Relaxed structures: amorphous SiO2/HfO2 with an oxide layer of 75% Sc and 25% Ca

Each slab has the added oxide between SiO2 below and HfO2 above. Learned potentials melted, quenched and relaxed it. DFT then relaxed only its middle, for up to 12 steps.

A slab (Ca2Hf24O107Sc6Si24), relaxed in r2SCAN:
163
Lattice="10.5 0 0 0 10.5 0 0 0 29" pbc="T T F"
O 6.88 1.986 5.47
O 9.453 3.037 5.459
O 0.9 5.006 5.563
O 8.8 5.603 5.684
O 7.811 8.13 5.705
O 8.746 0.333 5.843
O 3.539 5.602 5.861
Si 8.409 1.913 6.046
O 6.226 5.941 5.963
O 4.389 0.881 6.122
Si 9.922 4.499 6.08
O 1.839 7.519 6.074
O 4.967 3.49 6.169
Si 2.026 5.938 6.327
Si 7.684 6.596 6.306
Si 5.539 1.998 6.393
O 10.185 8.838 6.392
O 2.057 10.131 6.374
Si 4.941 5.082 6.479
Si 8.664 9.329 6.453
Si 1.22 8.806 6.816
Si 3.386 0.126 7.164
O 8.416 2.32 7.617
O 10.035 4.465 7.708
O 3.985 9.291 7.849
O 5.978 1.661 7.938
O 1.813 5.718 7.928
O 7.998 6.759 7.921
O 8.048 9.364 7.973
O 4.933 5.23 8.083
O 3.024 1.074 8.407
O 1.264 8.725 8.438
O 1.68 3.224 8.505
Si 0.859 4.606 8.622
O 5.887 7.891 8.632
Si 7.259 2.281 8.732
Si 7.469 8.053 8.773
O 6.835 3.769 9.234
Si 4.512 8.521 9.151
Si 2.828 2.404 9.285
Si 5.293 4.389 9.385
O 4.231 3.204 9.471
O 3.282 7.54 9.599
Si 1.79 8.193 9.863
O 7.81 1.509 9.991
O 0.532 4.769 10.2
O 7.829 8.094 10.364
O 4.819 9.425 10.438
O 0.714 7.205 10.527
O 5.532 5.285 10.67
O 2.41 2.183 10.805
O 10.358 1.748 10.937
O 1.924 9.442 10.869
Si 8.837 1.296 11.227
Ca 8.113 4.461 11.222
Si 0.629 5.869 11.465
O 8.818 10.222 11.479
Si 7.901 8.928 11.808
Si 1.198 2.006 11.861
Si 4.901 8.874 11.976
O 4.839 7.273 12.146
O 9.709 5.635 12.203
Si 5.465 5.781 12.256
O 8.296 2.335 12.36
O 6.409 9.323 12.354
O 1.827 5.892 12.542
Si 2.071 9.704 12.474
O 1.621 0.72 12.719
O 7.026 5.74 12.678
O 3.67 9.503 12.801
O 1.067 3.236 12.866
O 8.66 8.148 12.987
O 4.575 4.759 13.069
O 1.082 8.821 13.378
Sc 2.771 4.217 13.582
Sc 8.704 6.336 13.857
O 7.992 10.47 13.983
Hf 8.598 1.872 14.368
Sc 1.617 7.082 14.485
Sc 9.741 9.328 14.53
O 10.22 0.982 14.788
O 2.91 2.578 14.875
O 10.162 7.208 14.909
O 5.067 0.625 15.102
O 9.15 3.772 15.141
O 2.163 5.207 15.189
O 6.015 8.062 15.212
Ca 0.809 2.942 15.42
Hf 6.63 9.982 15.351
O 7.423 5.804 15.545
O 2.763 8.286 15.546
O 7.442 1.53 15.941
Si 6.159 6.722 16.09
Hf 3.852 1.575 16.242
O 8.453 9.103 16.154
O 4.811 5.972 16.497
Hf 8.47 4.541 16.862
Sc 3.04 5.064 17.081
O 0.941 9.913 17.263
O 4.437 3.024 17.411
O 1.688 3.485 17.43
Hf 2.585 8.766 17.375
O 6.455 10.247 17.509
O 1.892 6.772 17.634
O 6.8 7.11 17.596
O 3.61 0.137 17.688
O 6.97 3.575 17.707
O 9.379 2.754 17.787
Hf 7.639 1.585 17.894
O 9.755 5.398 18.073
Hf 7.95 8.806 18.062
O 8.82 0.167 18.668
O 4.185 8.317 18.654
Hf 0.465 3.346 18.916
O 9.591 8.235 18.923
O 4.11 5.188 18.976
Hf 0.482 6.748 19.033
Hf 5.426 3.618 19.067
Hf 5.363 6.773 19.128
Sc 5.092 10.113 19.066
Hf 0.243 10.184 19.057
O 6.266 1.636 19.447
O 1.092 1.521 19.53
O 6.61 5.167 19.649
O 1.503 8.611 19.568
O 6.57 8.607 19.633
O 1.314 5.023 19.677
O 0.107 3.321 21.227
O 5.357 3.325 21.236
O 0.105 6.824 21.228
O 5.357 6.826 21.235
O 0.108 10.325 21.232
O 5.359 10.328 21.235
O 2.638 3.327 21.423
O 7.886 3.328 21.429
O 2.637 6.825 21.427
O 7.887 6.829 21.435
O 2.638 10.324 21.426
O 7.888 10.33 21.43
Hf 1.523 1.575 21.709
Hf 6.772 1.578 21.719
Hf 1.525 5.074 21.71
Hf 6.775 5.078 21.72
Hf 1.525 8.575 21.711
Hf 6.775 8.579 21.718
Hf 4.108 3.325 22.818
Hf 9.363 3.325 22.816
Hf 4.111 6.824 22.82
Hf 9.365 6.825 22.819
Hf 4.11 10.325 22.818
Hf 9.362 10.327 22.818
O 0.16 1.576 23.188
O 2.966 1.578 23.235
O 5.408 1.575 23.195
O 8.217 1.579 23.243
O 0.161 5.073 23.184
O 2.966 5.075 23.24
O 5.409 5.077 23.194
O 8.219 5.076 23.245
O 0.161 8.57 23.187
O 2.966 8.576 23.241
O 5.409 8.575 23.191
O 8.219 8.582 23.245

A slab (Ca2Hf24O107Sc6Si24), relaxed in r2SCAN:
163
Lattice="10.5 0 0 0 10.5 0 0 0 29" pbc="T T F"
O 8.882 0.385 5.093
O 0.942 1.291 5.187
O 3.593 0.827 5.32
O 0.524 9.231 5.316
O 6.196 0.616 5.405
O 0.556 6.672 5.548
Si 10.387 0.167 5.673
O 2.601 3.229 5.829
Si 7.65 1.052 5.939
Si 2.325 1.642 5.929
O 7.774 2.646 5.886
O 9.667 4.363 6.044
O 2.803 8.039 6.052
O 5.389 7.23 6.235
Si 1.197 8.036 6.168
Si 4.857 0.524 6.304
O 7.023 5.058 6.309
O 4.294 5.002 6.64
Si 0.125 5.529 6.614
Si 8.195 3.984 6.665
Si 5.708 5.776 6.897
Si 4.173 8.086 6.913
Si 2.924 4.26 7.044
O 4.696 9.592 7.005
O 10.269 0.291 7.284
O 1.544 5.079 7.274
O 7.701 0.554 7.491
O 2.305 1.253 7.532
O 4.858 1.587 7.562
O 9.619 6.216 7.708
O 0.794 8.129 7.766
O 8.791 8.791 8.188
Si 8.999 10.402 8.194
O 8.339 3.732 8.262
Si 3.509 1.893 8.439
O 3.242 3.494 8.449
O 3.883 7.493 8.406
Si 9.894 7.629 8.444
O 5.988 5.991 8.485
O 5.604 9.309 9.537
O 9.348 0.455 9.646
Si 7.761 3.507 9.784
Si 4.593 8.113 9.795
O 3.884 1.481 9.941
O 6.498 2.507 9.882
O 9.846 7.513 10.015
Si 5.789 5.547 10.05
Sc 5.876 0.597 10.184
O 7.255 4.926 10.432
O 4.602 4.581 10.589
O 9.001 2.876 10.659
O 5.442 7.01 10.692
O 3.311 8.537 10.683
Si 9.161 1.288 11.013
Ca 2.356 5.032 11.404
Si 10.276 7.192 11.518
O 7.769 0.712 11.6
Sc 4.636 2.765 11.581
O 0.256 5.652 11.58
O 0.985 8.23 11.85
O 10.411 1.081 12.026
O 5.221 0.825 12.05
Si 2.583 8.25 12.088
O 9.114 7.228 12.633
O 3.008 3.167 12.68
O 3.047 6.809 12.668
O 6.027 3.056 13.087
O 2.961 9.415 13.142
Hf 6.72 0.973 13.344
Sc 9.779 5.384 13.485
Ca 7.019 7.351 13.481
O 7.83 4.868 13.59
Si 0.033 0.981 13.659
O 1.445 4.863 13.75
O 5.257 5.607 13.747
Si 2.085 3.397 14.014
Si 6.344 4.38 14.022
O 6.935 9.615 14.077
O 9.021 1.05 14.23
O 0.949 2.247 14.169
O 0.688 10.097 14.217
Sc 3.397 5.96 14.467
Si 2.201 9.551 14.573
O 9.922 6.182 15.231
O 6.621 1.439 15.308
O 3.008 3.807 15.327
O 2.366 8.038 15.27
O 2.873 0.18 15.49
O 6.056 4.025 15.587
Sc 8.15 10.268 15.57
O 7.296 6.478 15.694
O 8.872 8.531 16.022
Si 8.843 6.922 16.141
O 4.151 6.165 16.558
Hf 6.313 2.409 16.998
Hf 6.26 5.644 17.213
Hf 2.751 7.66 17.276
Hf 3.074 4.17 17.381
Hf 3.018 0.434 17.455
O 7.514 0.485 17.468
O 7.584 4.012 17.473
O 4.096 9.086 17.538
O 4.896 1.068 17.649
O 2.034 2.34 17.6
O 1.761 5.789 17.569
O 8.976 6.434 17.709
O 1.515 9.33 17.66
O 4.966 3.948 17.835
O 6.525 7.667 17.907
Sc 5.93 9.621 17.981
O 9.561 2.279 18.576
O 9.353 9.321 18.773
Hf 8.219 7.651 19.158
Hf 8.568 0.631 19.291
Hf 8.408 3.929 19.261
Hf 1.002 2.338 19.415
O 2.539 4.103 19.431
O 2.523 7.545 19.397
O 2.499 0.551 19.467
O 7.116 5.69 19.522
Hf 1.119 5.849 19.519
Hf 0.811 9.249 19.542
O 7.098 2.311 19.555
O 10.416 4.257 19.729
O 6.963 9.487 19.666
O 10.382 7.371 19.852
O 0.052 0.592 20.046
O 4.463 9.325 20.744
O 4.461 2.311 20.797
O 4.484 5.832 20.756
O 7.875 7.569 21.219
Hf 3.49 0.572 21.308
O 7.941 0.603 21.267
O 1.958 2.369 21.317
O 7.903 4.035 21.271
Hf 3.534 4.063 21.325
Hf 3.516 7.584 21.323
O 1.968 9.256 21.345
O 2.03 5.831 21.357
Hf 6.408 2.32 21.613
Hf 6.407 5.824 21.613
Hf 6.408 9.321 21.616
O 5.517 0.571 22.238
O 5.519 4.072 22.231
O 5.517 7.571 22.24
O 9.993 2.312 22.27
O 9.992 5.817 22.272
O 9.991 9.315 22.281
Hf 8.929 0.569 22.986
Hf 8.931 4.07 22.973
Hf 8.929 7.57 22.982
O 2.57 0.567 23.159
Hf 1.243 2.317 23.206
O 2.572 4.071 23.158
Hf 1.244 5.818 23.208
O 2.574 7.57 23.169
Hf 1.244 9.315 23.211
O 7.715 2.319 23.332
O 7.713 5.814 23.328
O 7.713 9.315 23.339
O 0.204 4.065 24.046
O 0.204 0.57 24.055
O 0.203 7.564 24.053

A slab (Ca2Hf24O107Sc6Si24), relaxed in r2SCAN:
163
Lattice="10.5 0 0 0 10.5 0 0 0 29" pbc="T T F"
O 8.595 2.858 5.378
O 10.207 0.818 5.642
O 0.786 3.398 5.554
O 5.875 2.416 5.699
O 2.65 5.409 5.716
O 3.262 2.797 5.853
O 3.583 8.041 5.926
O 1.741 9.798 5.918
Si 10.053 2.413 5.98
O 4.184 0.282 6.138
Si 7.246 3.088 6.279
Si 2.167 3.931 6.257
O 9.866 8.601 6.336
Si 4.482 1.883 6.383
O 5.073 6.066 6.49
Si 3.532 6.531 6.53
O 7.477 7.368 6.528
Si 3.209 9.513 6.514
Si 0.245 10.005 6.452
O 7.181 4.684 6.562
Si 6.567 6.095 7.065
Si 8.673 8.107 7.36
O 10.048 2.59 7.59
O 7.49 2.323 7.688
O 2.063 4.099 7.892
O 4.572 2.184 7.973
O 0.291 10.341 8.043
O 2.935 6.519 8.051
O 3.147 9.309 8.116
O 8.343 9.506 8.155
Si 8.811 2.454 8.61
O 8.938 7.068 8.629
O 6.499 6.269 8.686
Si 2.335 5.307 8.963
O 0.719 5.766 8.98
Si 9.527 10.202 9.052
O 8.915 4.079 9.153
O 5.2 0.172 9.311
Si 9.662 5.614 9.306
Si 4.169 1.439 9.379
Si 2.031 9.765 9.414
O 2.622 0.808 9.574
O 8.992 1.163 9.569
O 0.275 9.613 10.101
Si 6.212 6.684 10.245
O 5.416 8.127 10.167
O 2.82 4.972 10.399
Si 5.565 9.683 10.5
O 2.638 8.738 10.559
O 4.479 2.389 10.656
O 9.658 5.739 10.912
O 5.468 5.508 11.033
O 7.05 10.097 11.023
O 7.54 7.123 11.094
Sc 4.114 4.154 11.479
O 4.478 10.12 11.725
Si 8.748 6.503 11.974
Si 3.188 9.075 12.045
Si 7.402 10.144 12.6
O 9.67 7.5 12.835
O 9.012 10.322 12.835
O 4.053 8.003 12.94
O 2.007 9.666 12.931
O 2.929 3.199 12.995
O 8.138 5.366 12.967
O 6.691 8.833 13.224
O 6.914 1.042 13.308
Ca 4.501 1.32 13.314
Sc 0.094 9.137 13.325
Sc 8.873 1.666 13.816
O 0.463 1.988 13.944
Si 5.264 8.474 13.954
Si 1.958 2.68 14.178
Si 7.896 4.872 14.457
O 6.334 4.388 14.552
O 8.866 3.58 14.727
O 4.924 9.88 14.749
O 5.52 7.253 14.937
O 2.948 1.672 15.032
O 10.319 8.851 15.279
O 1.459 3.718 15.39
O 8.153 6.069 15.546
O 9.022 1.06 15.689
O 6.013 2.158 15.826
Si 5.734 3.755 15.929
O 4.125 3.978 16.002
Ca 10.332 6.673 15.96
Hf 10.333 2.686 16.122
Hf 5.98 0.239 16.284
O 7.267 9.053 16.272
Hf 6.615 7.038 16.556
Sc 9.21 9.674 16.635
Hf 3.05 2.326 17.013
O 6.54 4.525 17.136
O 1.684 6.774 17.121
O 1.142 1.432 17.17
Sc 3.166 5.464 17.2
O 4.265 0.609 17.283
O 9.825 4.077 17.364
O 4.736 6.732 17.364
O 9.722 7.85 17.943
O 2.077 3.868 18
O 6.603 0.398 18.228
O 9.531 0.409 18.364
O 4.494 3.601 18.497
O 6.815 7.51 18.521
O 3.119 8.626 18.886
Hf 1.486 7.476 18.965
Hf 0.952 0.685 19.104
Hf 6.441 4.016 19.141
O 2.855 1.495 19.204
Hf 4.671 0.51 19.313
Hf 9.696 4.122 19.329
O 3 6.032 19.326
Hf 4.737 7.429 19.288
O 8.136 2.771 19.359
O 8.128 5.374 19.43
Hf 8.57 7.455 19.523
Hf 8.011 0.643 19.633
Sc 3.021 3.981 19.739
O 0.358 2.385 19.946
O 0.281 5.874 19.884
O 0.72 9.289 19.876
O 5.764 2.081 19.996
O 5.567 5.639 19.999
O 5.391 9.283 19.988
O 8.133 9.265 20.109
O 4.279 0.509 21.56
O 9.53 0.515 21.554
O 4.275 4.013 21.558
O 9.524 4.015 21.555
O 4.278 7.513 21.561
O 9.527 7.507 21.558
O 6.807 0.509 21.747
O 6.803 4.01 21.748
O 6.804 7.51 21.749
O 1.555 0.508 21.756
O 1.553 4.01 21.761
O 1.555 7.503 21.759
Hf 0.44 2.259 22.042
Hf 5.689 2.259 22.039
Hf 0.438 5.756 22.048
Hf 5.688 5.759 22.038
Hf 0.442 9.257 22.041
Hf 5.688 9.26 22.042
Hf 3.026 0.507 23.146
Hf 8.276 0.509 23.137
Hf 3.027 4.007 23.147
Hf 8.273 4.009 23.139
Hf 3.026 7.506 23.148
Hf 8.274 7.508 23.14
O 4.319 2.258 23.512
O 9.567 2.261 23.511
O 4.322 5.759 23.515
O 9.568 5.758 23.519
O 4.32 9.261 23.517
O 9.568 9.262 23.508
O 1.878 2.258 23.572
O 7.126 2.259 23.565
O 1.879 5.756 23.578
O 7.127 5.76 23.564
O 1.877 9.255 23.571
O 7.127 9.26 23.566

A slab (Ca2Hf24O107Sc6Si24), relaxed in r2SCAN:
163
Lattice="10.5 0 0 0 10.5 0 0 0 28" pbc="T T F"
O 2.804 2.815 5.044
O 8.186 3.61 5.026
O 5.684 2.677 5.192
O 4.209 0.537 5.255
O 9.304 6.249 5.282
O 7.726 0.898 5.41
O 0.268 4.088 5.365
O 0.856 7.983 5.467
Si 4.201 2.12 5.617
Si 7.235 2.443 5.7
Si 9.264 4.665 5.699
O 8.827 8.846 5.708
O 6.186 9.282 5.688
O 3.549 8.567 5.775
Si 1.425 3.113 5.936
Si 9.853 7.605 6.018
Si 4.667 9.713 6.076
Si 7.643 9.903 6.101
O 0.707 1.694 6.33
Si 2.077 8.446 6.45
O 1.689 9.894 7.055
O 4.124 2.274 7.223
O 7.365 2.613 7.322
O 1.978 3.761 7.321
O 8.797 4.752 7.253
Si 0.971 0.713 7.613
O 10.065 7.369 7.645
O 2.145 7.383 7.683
O 4.688 10.034 7.664
O 7.71 10.076 7.712
Si 2.926 2.761 8.19
Si 7.881 3.848 8.24
O 10.11 0.345 8.375
O 1.993 1.491 8.62
Si 0.854 7.152 8.648
Si 4.591 9.618 9.226
O 6.826 4.548 9.269
Si 7.482 10.25 9.351
O 8.932 3.469 9.461
O 3.629 3.227 9.554
O 0.996 5.925 9.65
O 0.68 8.493 9.562
O 3.91 8.233 9.714
O 6.12 9.47 9.698
Si 10.306 9.839 9.699
O 3.662 0.22 10.015
O 8.773 9.547 10.069
O 7.253 1.135 10.228
Si 7.962 4.294 10.506
O 0.785 0.153 10.725
O 8.431 5.709 11.04
Si 2.386 0.126 11.053
Si 3.209 3.16 11.106
O 2.003 4.184 11.244
Si 1.534 5.724 11.195
Si 3.701 8.035 11.337
O 2.923 6.589 11.419
O 2.53 1.705 11.678
O 7.477 3.294 11.669
Si 7.383 1.665 11.802
O 2.717 9.258 11.87
O 4.441 3.409 12.08
O 5.046 7.932 12.163
O 0.505 6.033 12.345
Ca 5.016 5.613 12.497
O 8.559 0.931 12.586
Hf 9.011 6.496 12.759
O 9.65 8.369 12.775
O 6.073 1.519 12.871
Sc 9.887 10.155 13.435
O 1.288 0.471 13.508
Si 2.084 1.829 13.457
O 7.101 6.545 13.502
Si 5.077 2.69 13.697
O 1.335 3.204 13.686
O 3.598 1.957 13.973
O 5.758 4.155 13.986
O 8.977 4.797 13.958
O 3.91 6.726 14.303
Sc 5.532 7.699 14.34
Ca 1.835 7.542 14.728
O 8.065 9.622 14.733
Sc 6.538 0.459 14.839
Hf 0.043 4.034 14.964
Sc 7.27 5.033 15.052
O 5.598 2.139 15.244
O 5.328 9.487 15.275
O 0.521 5.962 15.358
O 0.036 9.253 15.355
O 9.898 2.306 15.611
Si 9.03 9.266 15.937
O 6.372 6.632 15.959
O 9.06 4.637 16.82
O 6.548 4.125 16.94
O 8.989 7.944 16.921
O 9.134 0.014 17.044
O 6.62 0.62 16.972
O 1.152 3.976 17.014
O 4.025 4.101 17.14
O 4.073 0.674 17.203
O 1.443 7.724 17.162
O 1.339 0.512 17.252
Hf 5.342 2.404 17.324
Sc 0.252 5.862 17.335
O 4.269 7.646 17.25
Sc 0.207 2.197 17.39
Hf 5.247 5.766 17.384
Hf 5.215 9.513 17.358
Hf 0.41 9.345 17.702
Hf 8.026 4.19 18.473
Hf 7.942 0.633 18.628
O 6.862 9.191 18.561
O 6.846 2.39 18.737
Hf 2.636 4.058 18.652
O 6.836 5.977 18.676
Hf 2.82 7.558 18.723
Hf 2.758 0.684 18.751
O 1.672 5.834 18.835
Hf 8.084 7.576 18.762
O 9.306 2.29 18.904
O 1.62 2.36 18.996
O 4.162 2.382 19.109
O 9.386 5.934 19.081
O 4.187 9.421 19.14
O 4.158 5.864 19.151
O 1.719 9.337 19.163
O 9.431 9.292 19.196
O 3.011 0.621 20.793
O 8.262 0.615 20.794
O 3.008 4.11 20.79
O 8.258 4.118 20.793
O 3.013 7.616 20.789
O 8.261 7.614 20.794
O 0.288 0.614 20.991
O 5.541 0.615 20.984
O 0.286 4.116 20.989
O 5.536 4.113 20.987
O 0.289 7.614 20.983
O 5.539 7.616 20.99
Hf 4.422 2.364 21.277
Hf 9.674 2.364 21.277
Hf 4.426 5.864 21.273
Hf 9.672 5.865 21.278
Hf 4.426 9.366 21.275
Hf 9.675 9.364 21.278
Hf 1.76 0.614 22.379
Hf 7.01 0.614 22.377
Hf 1.76 4.113 22.377
Hf 7.007 4.114 22.377
Hf 1.761 7.613 22.372
Hf 7.011 7.614 22.38
O 8.302 2.367 22.748
O 3.055 5.863 22.743
O 3.055 9.366 22.745
O 0.612 2.365 22.805
O 3.053 2.366 22.753
O 5.861 2.364 22.803
O 0.613 5.867 22.802
O 5.862 5.864 22.802
O 8.304 5.866 22.752
O 0.614 9.362 22.803
O 5.863 9.368 22.805
O 8.305 9.364 22.75

A slab (Ca2Hf24O107Sc6Si24), relaxed in r2SCAN:
163
Lattice="10.5 0 0 0 10.5 0 0 0 29" pbc="T T F"
O 7.322 1.73 5.419
O 6.641 9.567 5.498
O 9.236 10.458 5.527
O 0.609 8.67 5.643
O 7.77 4.581 5.736
O 7.495 7.1 5.684
O 1.306 0.767 5.887
O 10.034 6.24 5.95
Si 7.697 0.242 5.971
O 2.22 6.694 6.144
O 4.83 7.526 6.086
Si 6.352 8.117 6.23
Si 0.179 10.134 6.182
Si 7.357 3.101 6.325
Si 8.454 5.959 6.327
O 3.028 2.708 6.357
O 4.219 4.967 6.447
Si 0.727 7.261 6.444
Si 3.73 6.478 6.711
O 5.844 3.1 6.942
Si 1.938 1.7 7.059
Si 4.263 3.494 7.113
O 8.655 2.882 7.254
O 7.672 0.173 7.605
O 6.643 8.289 7.813
O 0.143 10.117 7.812
O 0.671 2.4 7.86
O 8.443 6.073 7.96
O 0.541 7.594 8.045
O 2.887 0.908 8.146
O 3.634 6.554 8.308
Si 9.725 2.888 8.441
Si 7.491 9.409 8.614
O 3.903 3.24 8.706
Si 0.024 8.908 8.893
O 10.012 4.357 9.076
O 8.917 8.975 9.294
Si 3.32 1.832 9.386
Si 9.184 5.698 9.385
O 9.663 2.021 9.824
O 6.508 9.83 9.876
O 1.167 9.131 9.974
O 3.932 9.162 10.028
O 4.611 1.21 10.089
Sc 3.786 5.632 10.073
O 10.179 6.8 10.118
O 1.944 1.932 10.264
Si 5.079 10.209 10.547
Si 2.53 8.731 10.744
Si 0.398 1.751 10.88
O 8.411 5.523 10.897
O 5.295 5.672 11.068
O 2.544 7.144 11.07
O 0.015 0.375 11.55
O 2.729 4.376 11.496
Si 9.55 6.565 11.638
O 0.605 2.848 12.127
O 2.394 9.682 12.054
O 7.498 0.444 12.19
O 4.872 10.332 12.181
O 8.904 7.859 12.284
Sc 9.084 9.825 12.274
Si 2.202 3.193 12.473
O 0.098 5.853 12.647
O 3.054 1.81 12.684
Sc 2.164 6.055 12.722
Si 3.402 0.19 12.811
Ca 6.552 5.238 12.763
O 7.94 2.837 13.448
Si 7.678 1.258 13.551
O 3.331 7.142 13.835
O 2.132 4.077 13.881
Ca 9.895 3.975 14.001
O 9.023 0.346 14.153
O 5.516 3.876 14.429
O 6.011 6.888 14.4
O 3.208 10.299 14.357
O 6.651 1.059 14.806
O 8.102 5.105 14.803
Si 4.515 7.226 14.935
Sc 3.784 3.971 15.214
O 1.108 1.156 15.341
Si 2.628 0.692 15.565
Hf 7.098 3.368 15.575
O 3.618 1.976 15.657
O 4.734 8.621 15.806
O 9.072 2.717 15.863
O 4.114 5.907 15.878
Sc 6.637 9.839 15.916
Hf 9.701 0.935 15.983
Sc 7.312 6.473 15.972
O 8.067 8.4 16.048
O 2.972 0.045 17.051
O 6.854 4.76 17.133
O 8.145 0.131 17.188
O 6.176 2.452 17.221
O 3.887 3.791 17.304
O 0.429 7.541 17.487
O 0.157 10.385 17.478
O 5.547 10.493 17.579
Hf 4.262 1.823 17.674
O 5.73 7.205 17.663
Hf 9.351 8.751 17.737
O 3.075 7.285 17.789
O 10.158 4.193 17.872
Hf 4.174 5.635 17.95
O 8.593 6.699 17.905
Hf 4.19 8.914 17.919
Si 9.325 5.376 18.592
O 2.439 2.044 18.7
Hf 6.714 3.52 18.998
Hf 1.276 0.251 19.11
Hf 6.934 0.291 19.111
O 2.447 5.27 19.065
Hf 1.499 7.345 19.087
Hf 1.203 3.627 19.153
O 7.874 8.908 19.168
O 7.876 1.989 19.336
Hf 6.877 7.086 19.251
O 2.617 9.212 19.254
O 5.244 1.936 19.538
O 8.011 5.073 19.521
O 5.405 5.397 19.57
O 5.353 8.843 19.617
O 0.053 8.966 19.619
O 0.149 1.923 19.671
O 0.004 5.756 19.665
O 1.233 0.193 21.268
O 6.482 0.194 21.258
O 1.232 3.691 21.265
O 6.48 3.696 21.258
O 1.234 7.197 21.263
O 6.482 7.193 21.256
O 3.951 3.694 21.449
O 3.955 0.197 21.45
O 9.208 0.194 21.458
O 9.206 3.696 21.457
O 3.956 7.195 21.457
O 9.204 7.197 21.452
Hf 5.071 1.946 21.737
Hf 10.323 1.945 21.749
Hf 5.069 5.444 21.739
Hf 10.319 5.447 21.743
Hf 5.071 8.946 21.737
Hf 10.323 8.945 21.748
Hf 2.49 0.194 22.849
Hf 7.735 0.193 22.844
Hf 2.485 3.693 22.847
Hf 7.732 3.694 22.844
Hf 2.485 7.194 22.848
Hf 7.732 7.194 22.842
O 1.19 1.946 23.225
O 6.439 1.947 23.211
O 1.187 5.449 23.216
O 6.435 5.445 23.214
O 1.193 8.944 23.223
O 6.439 8.945 23.212
O 3.635 1.945 23.266
O 8.88 1.944 23.27
O 3.629 5.441 23.268
O 8.877 5.447 23.267
O 3.635 8.948 23.267
O 8.881 8.942 23.27

A slab (Ca2Hf24O107Sc6Si24), relaxed in r2SCAN:
163
Lattice="10.5 0 0 0 10.5 0 0 0 28" pbc="T T F"
O 2.17 0.05 5.135
O 9.89 1.242 5.094
O 4.675 0.869 5.16
O 7.197 1.579 5.337
O 4.207 8.718 5.496
O 5.341 3.475 5.615
Si 0.76 0.581 5.787
Si 3.661 10.243 5.765
Si 5.706 1.906 5.88
O 4.379 6.017 5.874
O 2.787 3.875 5.977
Si 8.631 1.666 6.087
Si 4.265 4.461 6.329
Si 4.683 7.5 6.487
O 0.191 9.733 6.494
O 0.354 4.46 6.645
O 1.183 1.843 6.713
O 8.65 3.185 6.676
O 6.298 7.531 6.748
Si 1.56 3.396 6.924
O 8.454 5.859 7.051
O 8.646 0.603 7.33
Si 9.352 4.511 7.28
O 3.704 10.429 7.39
O 5.608 1.663 7.497
Si 7.62 7.162 7.635
O 8.622 8.437 7.632
Si 9.533 9.768 7.637
O 3.813 7.754 7.843
O 4.452 4.374 7.953
Si 4.726 0.668 8.42
O 2.054 3.38 8.469
O 5.925 10.079 8.84
O 9.582 4.357 8.876
O 2.525 5.819 8.898
Si 3.209 4.353 9.005
O 10.305 9.832 9.039
O 7.097 6.919 9.17
Si 3.355 7.139 9.237
O 0.194 6.708 9.805
O 4.143 1.127 9.884
Si 10.166 5.186 10.147
O 4.648 6.743 10.101
O 2.404 8.049 10.227
Si 6.713 10.246 10.24
Si 6.215 6.381 10.445
O 8.057 9.338 10.396
O 3.494 3.987 10.528
Si 9.601 9.874 10.474
O 7.182 1.244 10.59
O 6.596 4.794 10.58
O 0.875 4.402 10.818
Si 0.978 7.588 10.896
O 9.704 0.829 11.084
O 9.01 5.565 11.216
O 5.54 9.972 11.344
O 8.608 3.118 11.447
O 10.49 8.839 11.383
Si 4.345 0.653 11.482
Si 2.186 3.733 11.509
Si 7.842 4.51 11.614
Si 8.37 1.562 11.688
O 1.938 2.178 11.71
O 6.246 6.951 11.962
O 3.176 10.308 12.205
O 1.157 7.041 12.413
Ca 4.491 8.352 12.468
O 4.882 1.744 12.556
O 2.488 4.46 12.884
O 7.365 4.668 13.11
O 8.162 1.03 13.167
Sc 2.044 1.187 13.334
O 0.485 10.496 13.632
Sc 5.651 5.678 13.692
Hf 0.131 8.634 13.684
Sc 1.994 5.944 13.954
O 3.835 6.693 14.02
O 5.059 3.823 14.064
Si 4.869 2.222 14.168
O 5.265 8.829 14.524
O 9.147 3.058 14.648
O 9.051 9.054 14.665
Sc 9.321 0.721 14.788
O 3.479 1.608 14.764
Sc 7.244 3.647 14.917
O 1.567 8.109 14.923
O 0.863 2.098 15.018
O 6.17 1.848 15.106
O 0.768 4.886 15.13
Si 0.024 3.455 15.365
O 6.635 5.566 15.377
Hf 3.857 8.084 15.601
Ca 7.026 8.971 16.005
Sc 2.139 1.375 16.537
O 8.321 0.5 16.602
O 3.026 9.738 16.581
O 0.472 0.015 16.938
O 7.667 3.588 16.927
O 2.538 6.833 16.901
O 5.032 7.13 16.913
O 2.417 3.466 16.976
O 10.306 3.618 16.975
O 0.05 6.898 17.128
O 5.23 3.509 17.214
O 5.602 10.463 17.165
Hf 6.465 1.762 17.347
Hf 1.234 8.613 17.274
Hf 1.327 5.157 17.413
Hf 6.517 5.487 17.425
O 7.657 7.287 17.461
O 2.88 1.427 18.347
Hf 9.459 0.302 18.399
Hf 3.773 3.345 18.53
Hf 4.128 10.273 18.53
Hf 9.041 3.47 18.586
Hf 9.188 6.875 18.592
Hf 3.847 6.966 18.646
O 7.949 1.732 18.77
O 7.978 5.194 18.839
O 2.521 8.649 18.801
O 10.141 8.818 18.84
O 2.715 5.175 18.86
O 10.484 1.834 19.023
O 10.496 5.154 19.024
O 5.242 5.407 19.022
O 5.237 1.687 19.053
O 5.131 8.613 19.135
O 4.046 3.475 20.7
O 9.297 3.468 20.696
O 4.039 6.984 20.704
O 9.291 6.978 20.697
O 4.037 10.482 20.701
O 9.287 10.479 20.695
O 1.324 3.476 20.889
O 6.574 3.477 20.888
O 1.317 6.978 20.896
O 6.566 6.979 20.898
O 1.315 10.479 20.895
O 6.565 10.477 20.897
Hf 0.203 1.728 21.181
Hf 5.453 1.728 21.184
Hf 0.208 5.224 21.18
Hf 5.457 5.226 21.185
Hf 0.202 8.729 21.182
Hf 5.45 8.73 21.189
Hf 2.79 3.476 22.283
Hf 8.041 3.473 22.28
Hf 2.788 6.978 22.286
Hf 8.041 6.976 22.282
Hf 2.786 10.479 22.286
Hf 8.038 10.477 22.282
O 9.336 5.223 22.648
O 1.639 1.732 22.71
O 4.081 1.729 22.658
O 6.891 1.73 22.71
O 9.331 1.723 22.655
O 1.644 5.226 22.709
O 4.085 5.227 22.654
O 6.896 5.224 22.709
O 1.639 8.729 22.709
O 4.08 8.734 22.662
O 6.891 8.727 22.712
O 9.332 8.728 22.652
